Relaxed crystal structures

YRh2Si (P63/mmc), relaxed in PBEsol:
{"group": "P6_3/mmc", "cell": {"a": 5.467, "c": 15.021}, "sites": [["Y", "2c", "1/3", "2/3", 0.25], ["Y", "4f", "1/3", "2/3", 0.0374], ["Rh", "12k", 0.1666, 0.3332, 0.6306], ["Si", "2a", 0, 0, 0], ["Si", "2b", 0, 0, 0.25], ["Si", "2d", "1/3", "2/3", 0.75]]}

Sc3RhSi3 (Pnma), relaxed in PBEsol:
{"group": "Pnma", "cell": {"a": 11.586, "b": 3.986, "c": 10.131}, "sites": [["Sc", "4c", 0.0204, 0.25, 0.1231], ["Sc", "4c", 0.1011, 0.25, 0.4201], ["Sc", "4c", 0.2996, 0.25, 0.1574], ["Rh", "4c", 0.1775, 0.25, 0.889], ["Si", "4c", 0.0452, 0.25, 0.6937], ["Si", "4c", 0.3225, 0.25, 0.5139], ["Si", "4c", 0.3416, 0.25, 0.7502]]}
